Relaxed structures from a DFT study of Fe on Al's site at the threading edge (a-type) dislocation in AlN (P63mc)

They can include metastable forms and reference structures, such as a clean host or a free molecule. Learned potentials proposed many of the starting structures, and made any amorphous part.

The defect in the perfect supercell (Al335FeN336, charge -2, net moment 3 μB), relaxed in r2SCAN:
672
Lattice="17.088 -18.8346 0 20.1949 18.8346 0 0 0 9.9566" pbc="T T T"
Fe 17.087 -17.042 0.075
N 15.525 -14.334 1.872
N 18.65 -14.334 1.872
N 21.757 -14.345 1.876
N 10.868 -11.656 1.883
N 17.088 -11.651 1.875
N 23.308 -11.655 1.883
N 13.971 -11.648 1.88
N 20.205 -11.648 1.881
N 9.318 -8.967 1.885
N 12.423 -8.963 1.884
N 15.533 -8.964 1.883
N 18.643 -8.964 1.883
N 21.753 -8.962 1.885
N 24.858 -8.966 1.886
N 7.767 -6.279 1.885
N 10.873 -6.276 1.886
N 13.98 -6.276 1.886
N 17.088 -6.276 1.886
N 20.196 -6.275 1.887
N 23.304 -6.275 1.887
N 26.409 -6.277 1.887
N 29.515 -6.28 1.886
N 6.216 -3.591 1.882
N 9.322 -3.587 1.885
N 12.428 -3.587 1.887
N 15.535 -3.586 1.888
N 18.642 -3.586 1.888
N 21.748 -3.586 1.888
N 24.855 -3.587 1.888
N 27.961 -3.588 1.886
N 31.066 -3.591 1.883
N 1.562 -0.912 1.872
N 4.667 -0.9 1.874
N 7.772 -0.897 1.883
N 10.877 -0.897 1.886
N 13.983 -0.897 1.888
N 17.088 -0.897 1.889
N 20.194 -0.897 1.889
N 23.3 -0.897 1.888
N 26.406 -0.897 1.887
N 29.511 -0.898 1.883
N 32.616 -0.901 1.874
N 35.721 -0.912 1.872
N 3.125 1.794 1.872
N 6.228 1.797 1.88
N 9.329 1.795 1.885
N 12.432 1.794 1.888
N 15.536 1.793 1.889
N 18.641 1.793 1.889
N 21.746 1.793 1.889
N 24.851 1.793 1.888
N 27.954 1.794 1.885
N 31.054 1.796 1.88
N 34.157 1.794 1.872
N 7.774 4.488 1.883
N 10.879 4.485 1.887
N 13.983 4.483 1.888
N 17.088 4.483 1.889
N 20.194 4.482 1.889
N 23.299 4.483 1.888
N 26.404 4.484 1.886
N 29.509 4.487 1.883
N 32.614 4.489 1.876
N 9.325 7.177 1.886
N 12.43 7.174 1.888
N 15.535 7.172 1.888
N 18.641 7.172 1.888
N 21.747 7.172 1.888
N 24.853 7.173 1.887
N 27.958 7.176 1.885
N 10.876 9.866 1.887
N 13.981 9.862 1.887
N 17.087 9.861 1.887
N 20.194 9.86 1.886
N 23.301 9.861 1.886
N 26.408 9.863 1.886
N 15.532 12.549 1.885
N 18.64 12.548 1.883
N 21.748 12.548 1.883
N 24.857 12.549 1.884
N 17.083 15.233 1.88
N 20.194 15.237 1.876
N 23.306 15.233 1.88
N 17.087 -17.04 2.148
Al 13.993 -15.254 2.453
Al 17.088 -15.255 2.453
Al 20.183 -15.254 2.453
Al 12.43 -12.561 2.468
Al 15.534 -12.561 2.459
Al 18.642 -12.561 2.459
Al 21.745 -12.561 2.468
Al 10.874 -9.867 2.473
Al 13.98 -9.867 2.472
Al 17.088 -9.873 2.469
Al 20.195 -9.868 2.472
Al 23.301 -9.867 2.474
Al 26.409 -9.866 2.476
Al 9.319 -7.175 2.475
Al 12.426 -7.175 2.475
Al 15.534 -7.179 2.474
Al 18.641 -7.179 2.474
Al 21.749 -7.176 2.476
Al 24.856 -7.175 2.476
Al 27.963 -7.174 2.476
Al 4.658 -4.484 2.471
Al 7.763 -4.483 2.473
Al 10.871 -4.484 2.475
Al 13.98 -4.486 2.476
Al 17.087 -4.487 2.477
Al 20.195 -4.486 2.477
Al 23.303 -4.484 2.477
Al 26.411 -4.484 2.476
Al 29.519 -4.483 2.474
Al 3.102 -1.792 2.459
Al 6.207 -1.79 2.468
Al 9.316 -1.792 2.474
Al 12.425 -1.794 2.477
Al 15.533 -1.795 2.478
Al 18.641 -1.796 2.478
Al 21.749 -1.795 2.478
Al 24.857 -1.793 2.477
Al 27.966 -1.792 2.474
Al 31.076 -1.79 2.469
Al 34.181 -1.792 2.459
Al 1.545 0.902 2.452
Al 4.656 0.899 2.459
Al 7.765 0.898 2.472
Al 10.873 0.897 2.476
Al 13.98 0.896 2.478
Al 17.088 0.896 2.478
Al 20.195 0.896 2.478
Al 23.302 0.896 2.478
Al 26.41 0.897 2.476
Al 29.517 0.898 2.472
Al 32.626 0.899 2.459
Al 35.737 0.902 2.453
Al 6.208 3.587 2.468
Al 9.318 3.587 2.474
Al 12.427 3.587 2.477
Al 15.534 3.587 2.478
Al 18.641 3.587 2.478
Al 21.749 3.587 2.478
Al 24.856 3.587 2.477
Al 27.964 3.588 2.474
Al 31.074 3.587 2.468
Al 7.765 6.277 2.473
Al 10.873 6.278 2.476
Al 13.981 6.278 2.478
Al 17.088 6.278 2.478
Al 20.195 6.278 2.478
Al 23.302 6.278 2.477
Al 26.41 6.278 2.476
Al 29.517 6.277 2.473
Al 12.427 8.968 2.477
Al 15.535 8.969 2.477
Al 18.642 8.97 2.476
Al 21.748 8.97 2.476
Al 24.855 8.969 2.476
Al 27.962 8.968 2.475
Al 13.982 11.659 2.475
Al 17.089 11.661 2.474
Al 20.195 11.661 2.473
Al 23.301 11.661 2.473
Al 26.408 11.659 2.475
Al 15.537 14.351 2.472
Al 18.644 14.355 2.468
Al 21.746 14.355 2.468
Al 20.195 17.055 2.453
N 13.973 -15.242 4.352
N 17.088 -15.203 4.375
N 20.203 -15.242 4.352
N 12.422 -12.552 4.368
N 21.754 -12.551 4.368
N 15.529 -12.539 4.359
N 18.647 -12.539 4.359
N 10.871 -9.863 4.373
N 13.977 -9.857 4.371
N 17.088 -9.859 4.37
N 20.199 -9.857 4.372
N 23.305 -9.862 4.374
N 26.411 -9.865 4.376
N 9.32 -7.174 4.375
N 12.426 -7.171 4.375
N 15.534 -7.172 4.374
N 18.642 -7.171 4.375
N 21.75 -7.171 4.376
N 24.857 -7.173 4.376
N 27.962 -7.176 4.376
N 4.664 -4.492 4.371
N 7.769 -4.486 4.373
N 10.874 -4.483 4.375
N 13.981 -4.483 4.376
N 17.088 -4.483 4.377
N 20.195 -4.483 4.377
N 23.302 -4.482 4.377
N 26.408 -4.484 4.376
N 29.513 -4.487 4.374
N 3.118 -1.807 4.359
N 6.218 -1.796 4.37
N 9.323 -1.794 4.374
N 12.429 -1.793 4.376
N 15.535 -1.793 4.378
N 18.641 -1.793 4.378
N 21.748 -1.793 4.378
N 24.854 -1.793 4.377
N 27.959 -1.795 4.374
N 31.064 -1.797 4.37
N 34.164 -1.807 4.359
N 1.591 0.875 4.374
N 4.677 0.894 4.359
N 7.776 0.897 4.372
N 10.879 0.897 4.375
N 13.983 0.896 4.378
N 17.089 0.896 4.378
N 20.194 0.896 4.378
N 23.299 0.896 4.378
N 26.404 0.896 4.376
N 29.506 0.896 4.372
N 32.605 0.893 4.359
N 35.691 0.875 4.374
N 6.221 3.59 4.368
N 9.325 3.588 4.374
N 12.43 3.587 4.377
N 15.536 3.586 4.378
N 18.641 3.586 4.378
N 21.747 3.586 4.378
N 24.852 3.587 4.377
N 27.957 3.588 4.374
N 31.062 3.589 4.368
N 7.772 6.281 4.373
N 10.877 6.278 4.376
N 13.982 6.277 4.377
N 17.088 6.276 4.378
N 20.194 6.276 4.378
N 23.3 6.276 4.377
N 26.406 6.278 4.375
N 29.511 6.28 4.373
N 12.428 8.967 4.377
N 15.534 8.966 4.377
N 18.641 8.965 4.376
N 21.747 8.965 4.376
N 24.854 8.966 4.375
N 27.96 8.968 4.375
N 13.979 11.655 4.375
N 17.087 11.654 4.374
N 20.194 11.654 4.373
N 23.302 11.655 4.373
N 26.41 11.656 4.374
N 15.529 14.342 4.371
N 18.64 14.343 4.368
N 21.749 14.343 4.368
N 20.195 17.031 4.352
Al 17.088 -17.041 4.874
Al 15.535 -14.348 4.949
Al 18.641 -14.348 4.949
Al 1.555 -0.897 4.948
Al 35.728 -0.897 4.949
Al 3.108 1.793 4.949
Al 34.175 1.793 4.949
Al 21.741 -14.355 4.955
Al 10.877 -11.662 4.961
Al 13.983 -11.662 4.958
Al 17.088 -11.668 4.956
Al 20.192 -11.662 4.958
Al 23.299 -11.662 4.962
Al 9.321 -8.969 4.964
Al 12.427 -8.97 4.963
Al 15.535 -8.974 4.961
Al 18.64 -8.974 4.962
Al 21.748 -8.97 4.963
Al 24.855 -8.97 4.965
Al 7.765 -6.277 4.964
Al 10.872 -6.278 4.964
Al 13.981 -6.281 4.964
Al 17.087 -6.282 4.964
Al 20.194 -6.281 4.965
Al 23.302 -6.279 4.966
Al 26.41 -6.278 4.965
Al 29.517 -6.277 4.965
Al 6.21 -3.584 4.961
Al 9.317 -3.586 4.964
Al 12.426 -3.588 4.965
Al 15.534 -3.59 4.966
Al 18.641 -3.59 4.966
Al 21.749 -3.589 4.967
Al 24.857 -3.587 4.966
Al 27.965 -3.586 4.964
Al 31.073 -3.584 4.961
Al 4.652 -0.893 4.956
Al 7.762 -0.895 4.961
Al 10.871 -0.897 4.965
Al 13.98 -0.898 4.966
Al 17.087 -0.899 4.967
Al 20.195 -0.898 4.967
Al 23.303 -0.898 4.967
Al 26.412 -0.896 4.965
Al 29.521 -0.895 4.962
Al 32.63 -0.893 4.956
Al 6.21 1.793 4.958
Al 9.318 1.794 4.963
Al 12.426 1.793 4.966
Al 15.534 1.793 4.967
Al 18.641 1.793 4.968
Al 21.748 1.793 4.967
Al 24.856 1.793 4.966
Al 27.964 1.794 4.963
Al 31.073 1.793 4.958
Al 7.763 4.483 4.962
Al 10.872 4.484 4.965
Al 13.98 4.484 4.967
Al 17.088 4.484 4.968
Al 20.195 4.484 4.967
Al 23.302 4.484 4.966
Al 26.41 4.484 4.965
Al 29.52 4.483 4.961
Al 32.63 4.48 4.954
Al 9.319 7.174 4.965
Al 12.427 7.175 4.966
Al 15.534 7.175 4.967
Al 18.642 7.176 4.966
Al 21.748 7.176 4.966
Al 24.856 7.175 4.965
Al 27.964 7.174 4.964
Al 10.874 9.866 4.965
Al 13.981 9.866 4.966
Al 17.088 9.867 4.965
Al 20.195 9.868 4.964
Al 23.301 9.867 4.964
Al 26.409 9.866 4.964
Al 15.535 12.558 4.963
Al 18.642 12.56 4.961
Al 21.748 12.56 4.961
Al 24.854 12.558 4.963
Al 17.089 15.251 4.958
Al 20.195 15.256 4.954
Al 23.3 15.251 4.957
N 17.088 -17.041 6.801
N 15.514 -14.339 6.833
N 18.662 -14.339 6.833
N 1.552 -0.92 6.833
N 35.731 -0.92 6.833
N 3.126 1.807 6.833
N 34.156 1.806 6.833
N 21.76 -14.343 6.853
N 10.868 -11.655 6.86
N 13.975 -11.652 6.856
N 17.088 -11.658 6.857
N 20.201 -11.652 6.856
N 23.308 -11.655 6.861
N 9.318 -8.967 6.863
N 12.424 -8.964 6.862
N 15.534 -8.966 6.861
N 18.642 -8.966 6.861
N 21.752 -8.964 6.863
N 24.858 -8.966 6.864
N 7.767 -6.278 6.863
N 10.873 -6.276 6.864
N 13.981 -6.276 6.864
N 17.088 -6.276 6.864
N 20.196 -6.276 6.865
N 23.303 -6.276 6.865
N 26.409 -6.277 6.865
N 29.515 -6.279 6.864
N 6.215 -3.589 6.861
N 9.321 -3.587 6.863
N 12.428 -3.587 6.865
N 15.535 -3.587 6.866
N 18.642 -3.587 6.866
N 21.748 -3.587 6.867
N 24.855 -3.587 6.866
N 27.961 -3.588 6.864
N 31.067 -3.59 6.861
N 4.661 -0.897 6.856
N 7.77 -0.897 6.861
N 10.876 -0.897 6.865
N 13.982 -0.897 6.866
N 17.088 -0.897 6.867
N 20.194 -0.897 6.867
N 23.3 -0.897 6.867
N 26.407 -0.897 6.865
N 29.513 -0.898 6.861
N 32.622 -0.898 6.857
N 6.223 1.795 6.856
N 9.327 1.795 6.863
N 12.431 1.794 6.866
N 15.536 1.793 6.867
N 18.641 1.793 6.868
N 21.746 1.793 6.867
N 24.851 1.793 6.866
N 27.956 1.794 6.863
N 31.06 1.795 6.856
N 7.774 4.487 6.861
N 10.878 4.485 6.865
N 13.983 4.483 6.867
N 17.088 4.483 6.867
N 20.194 4.482 6.867
N 23.299 4.483 6.866
N 26.404 4.484 6.864
N 29.508 4.486 6.86
N 32.611 4.491 6.853
N 9.325 7.177 6.864
N 12.429 7.174 6.866
N 15.535 7.173 6.866
N 18.641 7.172 6.866
N 21.747 7.172 6.866
N 24.853 7.173 6.865
N 27.958 7.176 6.863
N 10.876 9.866 6.865
N 13.981 9.863 6.865
N 17.087 9.861 6.865
N 20.194 9.861 6.864
N 23.301 9.861 6.864
N 26.408 9.864 6.864
N 18.64 12.549 6.86
N 21.749 12.549 6.86
N 15.532 12.55 6.862
N 24.856 12.551 6.862
N 17.084 15.238 6.856
N 20.195 15.234 6.853
N 23.305 15.238 6.855
Al 13.988 -15.251 7.442
Al 17.088 -15.256 7.441
Al 20.188 -15.251 7.442
Al 12.431 -12.56 7.447
Al 21.745 -12.56 7.447
Al 1.545 0.902 7.441
Al 35.737 0.902 7.442
Al 6.209 3.586 7.447
Al 31.074 3.586 7.447
Al 18.643 14.355 7.447
Al 21.747 14.355 7.447
Al 20.195 17.048 7.442
Al 15.534 -12.571 7.453
Al 18.641 -12.571 7.454
Al 10.874 -9.867 7.452
Al 13.981 -9.87 7.45
Al 17.088 -9.877 7.451
Al 20.195 -9.87 7.451
Al 23.301 -9.867 7.452
Al 26.408 -9.866 7.454
Al 9.319 -7.175 7.453
Al 12.426 -7.176 7.453
Al 15.534 -7.18 7.453
Al 18.641 -7.18 7.453
Al 21.749 -7.177 7.454
Al 24.856 -7.175 7.455
Al 27.964 -7.174 7.454
Al 4.656 -4.482 7.45
Al 7.763 -4.482 7.452
Al 10.871 -4.484 7.454
Al 13.98 -4.486 7.455
Al 17.087 -4.488 7.455
Al 20.195 -4.487 7.455
Al 23.303 -4.485 7.455
Al 26.411 -4.483 7.455
Al 29.52 -4.482 7.453
Al 3.093 -1.786 7.453
Al 6.204 -1.788 7.45
Al 9.315 -1.792 7.453
Al 12.425 -1.794 7.455
Al 15.533 -1.796 7.456
Al 18.641 -1.796 7.456
Al 21.749 -1.795 7.456
Al 24.858 -1.793 7.455
Al 27.967 -1.792 7.453
Al 31.079 -1.788 7.45
Al 34.189 -1.786 7.453
Al 4.647 0.904 7.453
Al 7.762 0.899 7.451
Al 10.872 0.897 7.454
Al 13.98 0.896 7.456
Al 17.088 0.896 7.457
Al 20.195 0.896 7.457
Al 23.302 0.896 7.456
Al 26.411 0.897 7.454
Al 29.52 0.899 7.451
Al 32.636 0.904 7.453
Al 9.318 3.587 7.452
Al 12.426 3.587 7.455
Al 15.534 3.587 7.456
Al 18.641 3.587 7.457
Al 21.749 3.587 7.456
Al 24.856 3.587 7.455
Al 27.964 3.587 7.452
Al 7.765 6.277 7.451
Al 10.873 6.278 7.454
Al 13.981 6.278 7.456
Al 17.088 6.278 7.456
Al 20.195 6.278 7.456
Al 23.302 6.278 7.455
Al 26.41 6.278 7.454
Al 29.518 6.277 7.451
Al 12.428 8.969 7.455
Al 15.535 8.969 7.455
Al 18.642 8.97 7.454
Al 21.748 8.97 7.454
Al 24.855 8.969 7.454
Al 27.962 8.968 7.453
Al 13.982 11.66 7.454
Al 17.089 11.661 7.452
Al 20.195 11.662 7.451
Al 23.301 11.661 7.452
Al 26.407 11.66 7.453
Al 15.539 14.353 7.451
N 13.966 -15.239 9.338
N 20.21 -15.238 9.338
N 17.088 -15.066 9.264
N 12.416 -12.549 9.347
N 15.511 -12.523 9.346
N 18.665 -12.523 9.347
N 21.76 -12.548 9.347
N 13.972 -9.851 9.349
N 17.088 -9.858 9.349
N 20.204 -9.851 9.35
N 4.667 -4.499 9.349
N 3.123 -1.83 9.346
N 6.219 -1.797 9.348
N 31.063 -1.797 9.348
N 34.159 -1.83 9.346
N 1.709 0.807 9.264
N 35.573 0.806 9.264
N 4.7 0.901 9.346
N 7.784 0.898 9.35
N 29.498 0.897 9.35
N 32.583 0.9 9.346
N 6.226 3.593 9.347
N 31.057 3.593 9.347
N 15.527 14.335 9.349
N 18.64 14.336 9.347
N 21.749 14.336 9.346
N 20.195 17.023 9.338
N 10.869 -9.861 9.351
N 23.307 -9.86 9.352
N 26.412 -9.864 9.354
N 9.319 -7.174 9.353
N 12.424 -7.169 9.353
N 15.534 -7.171 9.353
N 18.642 -7.171 9.353
N 21.752 -7.168 9.354
N 24.857 -7.173 9.354
N 27.962 -7.176 9.354
N 7.769 -4.486 9.352
N 10.874 -4.482 9.354
N 13.981 -4.482 9.354
N 17.088 -4.483 9.355
N 20.195 -4.482 9.355
N 23.302 -4.482 9.355
N 26.408 -4.484 9.354
N 29.513 -4.487 9.353
N 9.324 -1.794 9.352
N 12.43 -1.793 9.355
N 15.535 -1.794 9.356
N 18.641 -1.793 9.356
N 21.747 -1.793 9.356
N 24.853 -1.793 9.355
N 27.958 -1.795 9.353
N 10.882 0.897 9.354
N 13.984 0.896 9.356
N 17.089 0.896 9.357
N 20.194 0.896 9.357
N 23.298 0.896 9.356
N 26.401 0.896 9.354
N 9.328 3.589 9.352
N 12.431 3.587 9.355
N 15.536 3.586 9.356
N 18.641 3.586 9.357
N 21.746 3.586 9.356
N 24.851 3.587 9.355
N 27.955 3.589 9.352
N 7.774 6.282 9.351
N 10.878 6.279 9.354
N 13.982 6.277 9.356
N 17.088 6.275 9.356
N 20.194 6.275 9.356
N 23.3 6.276 9.355
N 26.405 6.278 9.354
N 29.509 6.281 9.351
N 12.428 8.967 9.355
N 15.534 8.965 9.355
N 18.641 8.964 9.354
N 21.747 8.964 9.354
N 24.854 8.966 9.354
N 27.96 8.968 9.353
N 13.978 11.653 9.353
N 17.086 11.652 9.352
N 20.194 11.65 9.351
N 23.302 11.652 9.352
N 26.41 11.654 9.352
Al 15.552 -14.36 9.92
Al 18.624 -14.36 9.92
Al 21.742 -14.353 9.932
Al 10.874 -11.661 9.939
Al 13.976 -11.655 9.937
Al 17.088 -11.675 9.928
Al 20.2 -11.656 9.937
Al 23.302 -11.661 9.94
Al 9.32 -8.969 9.942
Al 12.425 -8.967 9.941
Al 15.534 -8.975 9.938
Al 18.641 -8.975 9.939
Al 21.75 -8.967 9.941
Al 24.856 -8.969 9.943
Al 7.765 -6.277 9.942
Al 10.872 -6.277 9.942
Al 13.98 -6.28 9.942
Al 17.087 -6.282 9.942
Al 20.195 -6.281 9.943
Al 23.303 -6.277 9.944
Al 26.41 -6.277 9.944
Al 29.518 -6.277 9.942
Al 6.208 -3.584 9.938
Al 9.317 -3.586 9.942
Al 12.426 -3.588 9.943
Al 15.534 -3.59 9.944
Al 18.641 -3.59 9.945
Al 21.749 -3.589 9.945
Al 24.857 -3.587 9.944
Al 27.966 -3.586 9.942
Al 31.074 -3.584 9.938
Al 1.553 -0.876 9.92
Al 4.646 -0.889 9.927
Al 7.761 -0.894 9.938
Al 10.871 -0.897 9.943
Al 13.98 -0.898 9.945
Al 17.087 -0.899 9.945
Al 20.195 -0.898 9.946
Al 23.303 -0.897 9.945
Al 26.411 -0.896 9.943
Al 29.521 -0.894 9.938
Al 32.636 -0.889 9.928
Al 35.73 -0.876 9.92
Al 3.089 1.784 9.92
Al 6.219 1.796 9.937
Al 9.323 1.794 9.942
Al 12.428 1.793 9.944
Al 15.534 1.793 9.946
Al 18.641 1.793 9.946
Al 21.748 1.793 9.946
Al 24.855 1.793 9.944
Al 27.96 1.794 9.941
Al 31.064 1.796 9.937
Al 34.194 1.784 9.92
Al 7.766 4.485 9.94
Al 10.874 4.484 9.943
Al 13.981 4.484 9.945
Al 17.088 4.484 9.946
Al 20.195 4.484 9.946
Al 23.302 4.484 9.945
Al 26.409 4.484 9.943
Al 29.517 4.485 9.939
Al 32.629 4.481 9.932
Al 9.321 7.175 9.943
Al 12.427 7.174 9.944
Al 15.534 7.175 9.945
Al 18.641 7.175 9.945
Al 21.748 7.175 9.944
Al 24.855 7.175 9.944
Al 27.962 7.175 9.942
Al 10.875 9.866 9.944
Al 13.981 9.865 9.944
Al 17.088 9.866 9.943
Al 20.195 9.866 9.943
Al 23.301 9.866 9.943
Al 26.409 9.865 9.943
Al 15.534 12.554 9.941
Al 18.642 12.557 9.939
Al 21.747 12.557 9.939
Al 24.855 12.554 9.941
Al 17.087 15.241 9.936
Al 23.302 15.241 9.936
Al 20.195 15.254 9.932
